Relaxed structures from a DFT study of Mo(HN(CH3)2)(N(CH3)2)3(NH2) adsorbed on Mo/N-terminated β-Mo2N(001)

They can include metastable forms and reference structures, such as a clean host or a free molecule. Learned potentials proposed many of the starting structures, and made any amorphous part.

A slab (C8H27Mo109N59, net moment 0.6 μB), relaxed in rev-vdW-DF2 with the first 108 atoms held:
203
Lattice="12.7318 0 0 0 12.7318 0 0 0 30" pbc="T T F"
Mo 2.132 0 6
Mo 6.376 0 6
Mo 10.62 0 6
Mo 2.132 4.244 6
Mo 6.376 4.244 6
Mo 10.62 4.244 6
Mo 2.132 8.488 6
Mo 6.376 8.488 6
Mo 10.62 8.488 6
N 0.01 0 6.094
N 4.254 0 6.094
N 8.498 0 6.094
N 0.01 4.244 6.094
N 4.254 4.244 6.094
N 8.498 4.244 6.094
N 0.01 8.488 6.094
N 4.254 8.488 6.094
N 8.498 8.488 6.094
Mo 0.01 2.122 6.189
Mo 4.254 2.122 6.189
Mo 8.498 2.122 6.189
Mo 0.01 6.366 6.189
Mo 4.254 6.366 6.189
Mo 8.498 6.366 6.189
Mo 0.01 10.61 6.189
Mo 4.254 10.61 6.189
Mo 8.498 10.61 6.189
Mo 2.132 2.122 7.997
Mo 6.376 2.122 7.997
Mo 10.62 2.122 7.997
Mo 2.132 6.366 7.997
Mo 6.376 6.366 7.997
Mo 10.62 6.366 7.997
Mo 2.132 10.61 7.997
Mo 6.376 10.61 7.997
Mo 10.62 10.61 7.997
N 2.132 0 8.091
N 6.376 0 8.091
N 10.62 0 8.091
N 2.132 4.244 8.091
N 6.376 4.244 8.091
N 10.62 4.244 8.091
N 2.132 8.488 8.091
N 6.376 8.488 8.091
N 10.62 8.488 8.091
Mo 0.01 0 8.185
Mo 4.254 0 8.185
Mo 8.498 0 8.185
Mo 0.01 4.244 8.185
Mo 4.254 4.244 8.185
Mo 8.498 4.244 8.185
Mo 0.01 8.488 8.185
Mo 4.254 8.488 8.185
Mo 8.498 8.488 8.185
Mo 0.01 2.122 9.993
Mo 4.254 2.122 9.993
Mo 8.498 2.122 9.993
Mo 0.01 6.366 9.993
Mo 4.254 6.366 9.993
Mo 8.498 6.366 9.993
Mo 0.01 10.61 9.993
Mo 4.254 10.61 9.993
Mo 8.498 10.61 9.993
N 2.132 2.122 10.088
N 6.376 2.122 10.088
N 10.62 2.122 10.088
N 2.132 6.366 10.088
N 6.376 6.366 10.088
N 10.62 6.366 10.088
N 2.132 10.61 10.088
N 6.376 10.61 10.088
N 10.62 10.61 10.088
Mo 2.132 0 10.182
Mo 6.376 0 10.182
Mo 10.62 0 10.182
Mo 2.132 4.244 10.182
Mo 6.376 4.244 10.182
Mo 10.62 4.244 10.182
Mo 2.132 8.488 10.182
Mo 6.376 8.488 10.182
Mo 10.62 8.488 10.182
Mo 0.01 0 11.99
Mo 4.254 0 11.99
Mo 8.498 0 11.99
Mo 0.01 4.244 11.99
Mo 4.254 4.244 11.99
Mo 8.498 4.244 11.99
Mo 0.01 8.488 11.99
Mo 4.254 8.488 11.99
Mo 8.498 8.488 11.99
N 0.01 2.122 12.084
N 4.254 2.122 12.084
N 8.498 2.122 12.084
N 0.01 6.366 12.084
N 4.254 6.366 12.084
N 8.498 6.366 12.084
N 0.01 10.61 12.084
N 4.254 10.61 12.084
N 8.498 10.61 12.084
Mo 2.132 2.122 12.178
Mo 6.376 2.122 12.178
Mo 10.62 2.122 12.178
Mo 2.132 6.366 12.178
Mo 6.376 6.366 12.178
Mo 10.62 6.366 12.178
Mo 2.132 10.61 12.178
Mo 6.376 10.61 12.178
Mo 10.62 10.61 12.178
N 0.009 4.25 14.04
N 0.008 8.491 14.032
N 4.247 8.499 14.047
N 4.25 12.729 14.049
N 8.502 12.724 14.046
N 0.008 0.002 14.051
Mo 2.1 0.007 14.132
Mo 2.136 4.243 14.134
N 4.254 4.246 14.055
Mo 6.376 4.239 14.141
N 8.499 4.243 14.055
Mo 10.617 4.241 14.144
Mo 2.102 8.492 14.13
N 8.502 8.493 14.05
Mo 10.65 8.488 14.145
Mo 10.64 12.728 14.107
Mo 6.371 8.495 14.152
Mo 0.007 10.611 14.239
Mo 8.447 10.607 14.248
Mo 6.375 12.72 14.155
Mo 0.021 2.136 14.252
Mo 4.237 2.122 14.26
Mo 8.504 2.121 14.255
Mo 0.011 6.371 14.261
Mo 4.238 6.372 14.256
Mo 8.522 6.366 14.254
Mo 4.293 10.611 14.253
Mo 4.285 0.017 16.047
Mo 8.429 0.021 16.039
Mo 2.159 2.136 15.963
Mo 6.379 2.133 15.966
Mo 10.613 2.109 15.952
Mo 0.018 4.268 16.026
Mo 2.152 6.364 15.961
Mo 6.384 6.351 15.967
Mo 10.605 6.351 15.963
Mo 4.293 8.46 16.048
Mo 8.459 8.462 16.044
Mo 6.391 10.603 15.962
Mo 8.503 4.249 16.052
Mo 4.245 4.261 16.052
Mo 0 8.602 16.146
Mo 2.112 10.608 16.099
Mo 10.657 10.605 16.131
N 10.566 0.01 16.188
N 2.164 0.051 16.233
N 2.156 8.445 16.228
N 10.589 8.43 16.245
Mo 0.028 12.669 16.161
N 6.374 4.242 16.293
N 10.625 4.235 16.307
N 2.132 4.251 16.309
N 6.378 8.48 16.338
N 6.359 12.73 16.348
H 10.662 1.291 18.013
Mo 12.725 10.746 18.139
N 12.625 0.366 18.311
H 12.042 2.405 18.341
N 0.047 8.614 18.286
N 10.516 10.512 18.331
N 2.408 10.585 18.273
H 3.221 12.596 18.287
H 1.64 1.629 18.434
H 4.038 9.213 18.352
H 4.418 11.264 18.4
H 10.31 8.364 18.476
C 11.613 1.409 18.575
H 0.877 8.13 18.637
H 2.466 8.438 18.569
H 10.031 12.564 18.623
H 11.983 8.135 18.712
H 8.821 9.286 18.688
H 8.642 11.45 18.675
C 3.402 11.595 18.706
C 3.013 9.352 18.797
C 9.915 9.291 18.894
C 9.712 11.58 18.947
C 1.06 0.886 19.039
H 1.728 0.085 19.341
H 11.303 1.443 19.642
H 3.427 11.702 19.813
H 3.186 9.413 19.888
H 0.749 1.421 19.954
H 10.008 9.264 20.005
H 9.764 11.536 20.056
H 11.652 10.126 20.495
N 12.55 10.622 20.524
H 0.869 8.792 20.734
H 11.625 12.507 20.801
C 0.767 9.753 21.248
H 1.746 10.246 21.281
C 12.339 11.854 21.31
H 0.563 12.382 21.409
H 0.43 9.575 22.286
H 11.965 11.619 22.323

A slab (C8H27Mo109N59), relaxed in rev-vdW-DF2 with the first 108 atoms held:
203
Lattice="12.7318 0 0 0 12.7318 0 0 0 30" pbc="T T F"
Mo 2.132 0 6
Mo 6.376 0 6
Mo 10.62 0 6
Mo 2.132 4.244 6
Mo 6.376 4.244 6
Mo 10.62 4.244 6
Mo 2.132 8.488 6
Mo 6.376 8.488 6
Mo 10.62 8.488 6
N 0.01 0 6.094
N 4.254 0 6.094
N 8.498 0 6.094
N 0.01 4.244 6.094
N 4.254 4.244 6.094
N 8.498 4.244 6.094
N 0.01 8.488 6.094
N 4.254 8.488 6.094
N 8.498 8.488 6.094
Mo 0.01 2.122 6.189
Mo 4.254 2.122 6.189
Mo 8.498 2.122 6.189
Mo 0.01 6.366 6.189
Mo 4.254 6.366 6.189
Mo 8.498 6.366 6.189
Mo 0.01 10.61 6.189
Mo 4.254 10.61 6.189
Mo 8.498 10.61 6.189
Mo 2.132 2.122 7.997
Mo 6.376 2.122 7.997
Mo 10.62 2.122 7.997
Mo 2.132 6.366 7.997
Mo 6.376 6.366 7.997
Mo 10.62 6.366 7.997
Mo 2.132 10.61 7.997
Mo 6.376 10.61 7.997
Mo 10.62 10.61 7.997
N 2.132 0 8.091
N 6.376 0 8.091
N 10.62 0 8.091
N 2.132 4.244 8.091
N 6.376 4.244 8.091
N 10.62 4.244 8.091
N 2.132 8.488 8.091
N 6.376 8.488 8.091
N 10.62 8.488 8.091
Mo 0.01 0 8.185
Mo 4.254 0 8.185
Mo 8.498 0 8.185
Mo 0.01 4.244 8.185
Mo 4.254 4.244 8.185
Mo 8.498 4.244 8.185
Mo 0.01 8.488 8.185
Mo 4.254 8.488 8.185
Mo 8.498 8.488 8.185
Mo 0.01 2.122 9.993
Mo 4.254 2.122 9.993
Mo 8.498 2.122 9.993
Mo 0.01 6.366 9.993
Mo 4.254 6.366 9.993
Mo 8.498 6.366 9.993
Mo 0.01 10.61 9.993
Mo 4.254 10.61 9.993
Mo 8.498 10.61 9.993
N 2.132 2.122 10.088
N 6.376 2.122 10.088
N 10.62 2.122 10.088
N 2.132 6.366 10.088
N 6.376 6.366 10.088
N 10.62 6.366 10.088
N 2.132 10.61 10.088
N 6.376 10.61 10.088
N 10.62 10.61 10.088
Mo 2.132 0 10.182
Mo 6.376 0 10.182
Mo 10.62 0 10.182
Mo 2.132 4.244 10.182
Mo 6.376 4.244 10.182
Mo 10.62 4.244 10.182
Mo 2.132 8.488 10.182
Mo 6.376 8.488 10.182
Mo 10.62 8.488 10.182
Mo 0.01 0 11.99
Mo 4.254 0 11.99
Mo 8.498 0 11.99
Mo 0.01 4.244 11.99
Mo 4.254 4.244 11.99
Mo 8.498 4.244 11.99
Mo 0.01 8.488 11.99
Mo 4.254 8.488 11.99
Mo 8.498 8.488 11.99
N 0.01 2.122 12.084
N 4.254 2.122 12.084
N 8.498 2.122 12.084
N 0.01 6.366 12.084
N 4.254 6.366 12.084
N 8.498 6.366 12.084
N 0.01 10.61 12.084
N 4.254 10.61 12.084
N 8.498 10.61 12.084
Mo 2.132 2.122 12.178
Mo 6.376 2.122 12.178
Mo 10.62 2.122 12.178
Mo 2.132 6.366 12.178
Mo 6.376 6.366 12.178
Mo 10.62 6.366 12.178
Mo 2.132 10.61 12.178
Mo 6.376 10.61 12.178
Mo 10.62 10.61 12.178
N 0.013 4.244 14.039
N 8.495 4.257 14.043
Mo 2.14 8.486 14.023
N 4.274 8.494 14.048
N 8.516 8.505 14.034
Mo 10.632 8.496 13.964
N 0.01 12.715 14.037
N 8.498 12.728 14.043
N 4.251 0.001 14.066
Mo 10.619 0.017 14.081
Mo 2.125 4.24 14.15
N 4.255 4.243 14.062
Mo 6.379 4.239 14.149
Mo 10.618 4.231 14.104
N 12.728 8.484 14.099
Mo 4.246 6.364 14.247
Mo 6.411 8.501 14.17
Mo 2.123 12.719 14.161
Mo 6.384 12.723 14.151
Mo 4.246 2.128 14.251
Mo 8.511 2.129 14.255
Mo 12.713 2.128 14.253
Mo 0.006 6.395 14.273
Mo 8.492 6.39 14.274
Mo 0.002 10.579 14.289
Mo 4.276 10.618 14.25
Mo 8.454 10.602 14.278
Mo 2.161 6.362 15.933
Mo 2.133 10.601 15.938
Mo 0.014 0.041 16.021
Mo 8.467 0.032 16.037
Mo 2.133 2.122 15.965
Mo 6.358 2.126 15.968
Mo 10.605 2.125 15.965
Mo 0.02 4.241 16.035
Mo 8.471 4.238 16.035
Mo 6.34 6.346 15.956
Mo 10.633 6.341 15.977
Mo 4.291 8.471 16.038
Mo 6.335 10.631 15.967
Mo 4.257 0.041 16.06
Mo 4.245 4.246 16.062
N 2.163 8.459 16.126
Mo 8.377 8.516 16.125
N 10.569 8.452 16.099
N 10.605 0.051 16.212
N 10.607 4.209 16.215
Mo 10.627 10.639 16.24
N 2.132 0.008 16.312
N 6.367 0.004 16.329
N 2.126 4.237 16.313
N 6.363 4.242 16.318
Mo 0.037 8.55 16.28
N 6.322 8.485 16.362
H 0.98 10.918 17.825
Mo 10.953 8.861 18.129
H 0.07 5.845 18.179
N 10.732 6.321 18.167
H 2.395 9.796 18.165
H 8.605 6.032 18.309
N 8.772 8.544 18.26
H 8.408 10.944 18.266
H 11.699 4.43 18.387
N 0.452 8.935 18.378
N 10.548 11.01 18.39
H 9.578 4.569 18.512
C 1.354 10.087 18.463
H 11.239 0.272 18.649
C 11.86 5.509 18.635
H 1.862 7.339 18.632
H 9.103 12.551 18.601
C 9.547 5.66 18.741
H 8.515 7.656 18.694
H 8.226 9.253 18.754
C 9.21 11.459 18.808
H 12.503 11.758 18.813
C 11.455 11.982 19.017
C 1.099 7.902 19.211
H 1.47 10.497 19.487
H 0.372 7.198 19.617
H 11.973 5.53 19.741
H 9.506 5.726 19.846
H 9.043 11.363 19.909
H 1.63 8.364 20.063
H 11.317 12.009 20.118
N 10.792 9.032 20.502
H 10.145 9.827 20.468
H 9.143 7.726 20.75
H 12.517 10.24 20.763
H 10.728 7.046 21.208
C 10.102 7.948 21.229
C 11.961 9.466 21.297
H 12.62 8.606 21.461
H 9.922 8.226 22.282
H 11.646 9.854 22.282

A slab (C8H27Mo109N59), relaxed in rev-vdW-DF2 with the first 108 atoms held:
203
Lattice="12.7318 0 0 0 12.7318 0 0 0 30" pbc="T T F"
Mo 2.132 0 6
Mo 6.376 0 6
Mo 10.62 0 6
Mo 2.132 4.244 6
Mo 6.376 4.244 6
Mo 10.62 4.244 6
Mo 2.132 8.488 6
Mo 6.376 8.488 6
Mo 10.62 8.488 6
N 0.01 0 6.094
N 4.254 0 6.094
N 8.498 0 6.094
N 0.01 4.244 6.094
N 4.254 4.244 6.094
N 8.498 4.244 6.094
N 0.01 8.488 6.094
N 4.254 8.488 6.094
N 8.498 8.488 6.094
Mo 0.01 2.122 6.189
Mo 4.254 2.122 6.189
Mo 8.498 2.122 6.189
Mo 0.01 6.366 6.189
Mo 4.254 6.366 6.189
Mo 8.498 6.366 6.189
Mo 0.01 10.61 6.189
Mo 4.254 10.61 6.189
Mo 8.498 10.61 6.189
Mo 2.132 2.122 7.997
Mo 6.376 2.122 7.997
Mo 10.62 2.122 7.997
Mo 2.132 6.366 7.997
Mo 6.376 6.366 7.997
Mo 10.62 6.366 7.997
Mo 2.132 10.61 7.997
Mo 6.376 10.61 7.997
Mo 10.62 10.61 7.997
N 2.132 0 8.091
N 6.376 0 8.091
N 10.62 0 8.091
N 2.132 4.244 8.091
N 6.376 4.244 8.091
N 10.62 4.244 8.091
N 2.132 8.488 8.091
N 6.376 8.488 8.091
N 10.62 8.488 8.091
Mo 0.01 0 8.185
Mo 4.254 0 8.185
Mo 8.498 0 8.185
Mo 0.01 4.244 8.185
Mo 4.254 4.244 8.185
Mo 8.498 4.244 8.185
Mo 0.01 8.488 8.185
Mo 4.254 8.488 8.185
Mo 8.498 8.488 8.185
Mo 0.01 2.122 9.993
Mo 4.254 2.122 9.993
Mo 8.498 2.122 9.993
Mo 0.01 6.366 9.993
Mo 4.254 6.366 9.993
Mo 8.498 6.366 9.993
Mo 0.01 10.61 9.993
Mo 4.254 10.61 9.993
Mo 8.498 10.61 9.993
N 2.132 2.122 10.088
N 6.376 2.122 10.088
N 10.62 2.122 10.088
N 2.132 6.366 10.088
N 6.376 6.366 10.088
N 10.62 6.366 10.088
N 2.132 10.61 10.088
N 6.376 10.61 10.088
N 10.62 10.61 10.088
Mo 2.132 0 10.182
Mo 6.376 0 10.182
Mo 10.62 0 10.182
Mo 2.132 4.244 10.182
Mo 6.376 4.244 10.182
Mo 10.62 4.244 10.182
Mo 2.132 8.488 10.182
Mo 6.376 8.488 10.182
Mo 10.62 8.488 10.182
Mo 0.01 0 11.99
Mo 4.254 0 11.99
Mo 8.498 0 11.99
Mo 0.01 4.244 11.99
Mo 4.254 4.244 11.99
Mo 8.498 4.244 11.99
Mo 0.01 8.488 11.99
Mo 4.254 8.488 11.99
Mo 8.498 8.488 11.99
N 0.01 2.122 12.084
N 4.254 2.122 12.084
N 8.498 2.122 12.084
N 0.01 6.366 12.084
N 4.254 6.366 12.084
N 8.498 6.366 12.084
N 0.01 10.61 12.084
N 4.254 10.61 12.084
N 8.498 10.61 12.084
Mo 2.132 2.122 12.178
Mo 6.376 2.122 12.178
Mo 10.62 2.122 12.178
Mo 2.132 6.366 12.178
Mo 6.376 6.366 12.178
Mo 10.62 6.366 12.178
Mo 2.132 10.61 12.178
Mo 6.376 10.61 12.178
Mo 10.62 10.61 12.178
Mo 2.13 0.001 14.033
Mo 6.369 0.011 13.984
N 12.724 -0.001 14.04
N 4.262 8.5 14.023
N 8.501 8.493 14.05
N 8.48 12.72 14.021
N 4.274 0.001 14.091
N 0.011 4.247 14.062
N 4.256 4.245 14.05
N 8.499 4.232 14.051
Mo 10.618 4.243 14.149
Mo 6.377 4.257 14.143
N 0.014 8.486 14.067
Mo 2.159 8.5 14.15
Mo 6.375 8.462 14.07
Mo 0.014 2.133 14.245
Mo 2.134 4.242 14.156
Mo 0.013 6.368 14.247
Mo 10.612 8.493 14.164
Mo 0.012 10.602 14.244
Mo 10.585 12.721 14.163
Mo 4.26 2.105 14.275
Mo 8.498 2.1 14.279
Mo 4.284 6.376 14.26
Mo 8.469 6.364 14.257
Mo 4.243 10.64 14.293
Mo 8.54 10.625 14.277
Mo 2.105 2.136 15.927
Mo 10.648 2.148 15.95
Mo 2.073 10.607 15.929
Mo 0.003 0.014 16.027
Mo 6.369 2.126 15.985
Mo 4.251 4.285 16.035
Mo 8.501 4.273 16.041
Mo 2.119 6.364 15.964
Mo 6.397 6.355 15.977
Mo 10.626 6.356 15.962
Mo 4.247 8.494 16.045
Mo 8.545 8.485 16.046
Mo 10.653 10.583 15.956
N 2.105 0.006 16.149
Mo 0.022 4.275 16.06
Mo 0.001 8.464 16.062
N 6.478 12.721 16.11
Mo 8.642 12.711 16.132
N 6.409 8.429 16.186
Mo 6.342 10.584 16.244
N 10.622 4.247 16.315
N 2.142 4.251 16.324
N 6.377 4.259 16.303
N 2.124 8.484 16.299
N 10.635 8.479 16.347
Mo 4.191 12.677 16.26
N 10.709 12.729 16.316
H 3.903 9.701 17.885
N 6.275 1.857 18.144
H 3.861 2.236 18.146
Mo 5.952 12.434 18.114
H 5.016 8.258 18.194
N 8.598 0.032 18.289
H 8.786 2.18 18.334
N 3.82 0.105 18.382
N 5.907 10.198 18.371
H 9.203 10.729 18.411
H 10.294 1.292 18.538
H 2.263 1.54 18.515
C 4.75 9.311 18.49
H 7.164 2.119 18.572
H 5.577 2.478 18.561
H 7.407 8.695 18.641
C 3.355 1.457 18.731
H 1.846 12.103 18.661
C 9.206 1.273 18.794
H 10.49 11.908 18.752
H 3.123 10.895 18.939
C 9.41 11.697 18.89
C 2.867 11.947 19.061
C 6.951 9.55 19.185
H 4.377 9.194 19.527
H 7.735 10.251 19.464
H 3.454 1.687 19.82
H 9.16 1.362 19.898
H 9.246 11.604 19.986
H 6.52 9.131 20.113
H 2.818 12.167 20.149
H 4.948 0.517 20.445
N 5.783 12.655 20.482
H 6.994 1.652 20.66
H 4.671 10.879 20.807
H 7.769 0.125 21.159
C 6.833 0.698 21.172
C 5.437 11.479 21.306
H 6.335 10.865 21.445
H 6.555 0.897 22.222
H 5.069 11.787 22.301

A slab (C8H27Mo109N59), relaxed in rev-vdW-DF2 with the first 108 atoms held:
203
Lattice="12.7318 0 0 0 12.7318 0 0 0 30" pbc="T T F"
Mo 2.132 0 6
Mo 6.376 0 6
Mo 10.62 0 6
Mo 2.132 4.244 6
Mo 6.376 4.244 6
Mo 10.62 4.244 6
Mo 2.132 8.488 6
Mo 6.376 8.488 6
Mo 10.62 8.488 6
N 0.01 0 6.094
N 4.254 0 6.094
N 8.498 0 6.094
N 0.01 4.244 6.094
N 4.254 4.244 6.094
N 8.498 4.244 6.094
N 0.01 8.488 6.094
N 4.254 8.488 6.094
N 8.498 8.488 6.094
Mo 0.01 2.122 6.189
Mo 4.254 2.122 6.189
Mo 8.498 2.122 6.189
Mo 0.01 6.366 6.189
Mo 4.254 6.366 6.189
Mo 8.498 6.366 6.189
Mo 0.01 10.61 6.189
Mo 4.254 10.61 6.189
Mo 8.498 10.61 6.189
Mo 2.132 2.122 7.997
Mo 6.376 2.122 7.997
Mo 10.62 2.122 7.997
Mo 2.132 6.366 7.997
Mo 6.376 6.366 7.997
Mo 10.62 6.366 7.997
Mo 2.132 10.61 7.997
Mo 6.376 10.61 7.997
Mo 10.62 10.61 7.997
N 2.132 0 8.091
N 6.376 0 8.091
N 10.62 0 8.091
N 2.132 4.244 8.091
N 6.376 4.244 8.091
N 10.62 4.244 8.091
N 2.132 8.488 8.091
N 6.376 8.488 8.091
N 10.62 8.488 8.091
Mo 0.01 0 8.185
Mo 4.254 0 8.185
Mo 8.498 0 8.185
Mo 0.01 4.244 8.185
Mo 4.254 4.244 8.185
Mo 8.498 4.244 8.185
Mo 0.01 8.488 8.185
Mo 4.254 8.488 8.185
Mo 8.498 8.488 8.185
Mo 0.01 2.122 9.993
Mo 4.254 2.122 9.993
Mo 8.498 2.122 9.993
Mo 0.01 6.366 9.993
Mo 4.254 6.366 9.993
Mo 8.498 6.366 9.993
Mo 0.01 10.61 9.993
Mo 4.254 10.61 9.993
Mo 8.498 10.61 9.993
N 2.132 2.122 10.088
N 6.376 2.122 10.088
N 10.62 2.122 10.088
N 2.132 6.366 10.088
N 6.376 6.366 10.088
N 10.62 6.366 10.088
N 2.132 10.61 10.088
N 6.376 10.61 10.088
N 10.62 10.61 10.088
Mo 2.132 0 10.182
Mo 6.376 0 10.182
Mo 10.62 0 10.182
Mo 2.132 4.244 10.182
Mo 6.376 4.244 10.182
Mo 10.62 4.244 10.182
Mo 2.132 8.488 10.182
Mo 6.376 8.488 10.182
Mo 10.62 8.488 10.182
Mo 0.01 0 11.99
Mo 4.254 0 11.99
Mo 8.498 0 11.99
Mo 0.01 4.244 11.99
Mo 4.254 4.244 11.99
Mo 8.498 4.244 11.99
Mo 0.01 8.488 11.99
Mo 4.254 8.488 11.99
Mo 8.498 8.488 11.99
N 0.01 2.122 12.084
N 4.254 2.122 12.084
N 8.498 2.122 12.084
N 0.01 6.366 12.084
N 4.254 6.366 12.084
N 8.498 6.366 12.084
N 0.01 10.61 12.084
N 4.254 10.61 12.084
N 8.498 10.61 12.084
Mo 2.132 2.122 12.178
Mo 6.376 2.122 12.178
Mo 10.62 2.122 12.178
Mo 2.132 6.366 12.178
Mo 6.376 6.366 12.178
Mo 10.62 6.366 12.178
Mo 2.132 10.61 12.178
Mo 6.376 10.61 12.178
Mo 10.62 10.61 12.178
Mo 2.124 0.009 13.98
Mo 10.618 0.001 14.036
N 0.011 4.245 14.05
N 0.018 8.501 14.022
N 4.257 8.492 14.05
N 4.236 12.719 14.024
N 8.48 12.73 14.042
N 0.029 0.001 14.091
N 4.255 4.232 14.051
Mo 6.374 4.243 14.147
N 8.499 4.247 14.062
Mo 2.133 4.26 14.14
Mo 2.131 8.46 14.069
N 8.503 8.486 14.067
Mo 8.503 2.133 14.246
Mo 10.622 4.241 14.157
Mo 8.502 6.368 14.247
Mo 6.369 8.493 14.162
Mo 10.648 8.501 14.151
Mo 8.499 10.603 14.245
Mo 6.341 12.721 14.166
Mo 0.014 2.104 14.275
Mo 4.257 2.1 14.277
Mo 0.041 6.376 14.26
Mo 4.225 6.363 14.256
Mo 4.298 10.624 14.276
Mo 12.73 10.641 14.294
Mo 10.597 2.136 15.93
Mo 6.404 2.15 15.95
Mo 10.562 10.608 15.932
Mo 8.489 0.016 16.028
Mo 2.12 2.125 15.976
Mo 0.008 4.283 16.034
Mo 4.258 4.271 16.041
Mo 2.153 6.353 15.977
Mo 6.382 6.356 15.962
Mo 10.607 6.365 15.964
Mo 0.004 8.493 16.045
Mo 4.304 8.485 16.044
Mo 6.407 10.584 15.957
Mo 8.509 4.276 16.059
Mo 8.487 8.463 16.062
N 2.23 12.717 16.104
Mo 4.399 12.716 16.133
N 10.593 0.009 16.15
N 2.167 8.425 16.184
Mo 2.101 10.578 16.246
N 6.465 0 16.326
N 6.378 4.248 16.314
N 2.134 4.256 16.299
N 10.63 4.252 16.325
N 6.391 8.479 16.347
N 10.612 8.485 16.299
Mo 12.68 12.672 16.262
H 12.373 9.72 17.906
N 2.008 1.853 18.122
H 12.318 2.213 18.149
Mo 1.72 12.428 18.107
H 0.746 8.258 18.162
N 4.332 0.031 18.298
N 12.321 0.079 18.4
H 4.499 2.181 18.381
N 1.661 10.184 18.368
H 4.993 10.743 18.396
H 10.733 1.484 18.492
H 1.281 2.437 18.541
C 0.494 9.31 18.484
H 10.394 11.9 18.486
H 6.005 1.306 18.609
H 2.878 2.147 18.566
C 11.822 1.425 18.733
H 2.954 8.528 18.742
C 4.913 1.271 18.836
H 6.229 11.947 18.811
C 5.151 11.705 18.904
C 11.354 11.906 19.046
H 11.723 10.886 19.122
C 2.687 9.513 19.181
H 3.592 10.107 19.259
H 0.142 9.16 19.526
H 11.904 1.654 19.817
H 4.838 1.335 19.943
H 4.958 11.584 19.997
H 11.113 12.251 20.069
H 2.315 9.306 20.207
H 2.865 11.974 20.481
N 1.953 12.446 20.457
H 2.92 1.6 20.618
H 0.815 10.686 20.792
H 1.185 1.597 21.02
C 2.123 1.033 21.105
C 1.013 11.647 21.271
H 0.069 12.197 21.357
H 2.369 0.917 22.176
H 1.411 11.479 22.287
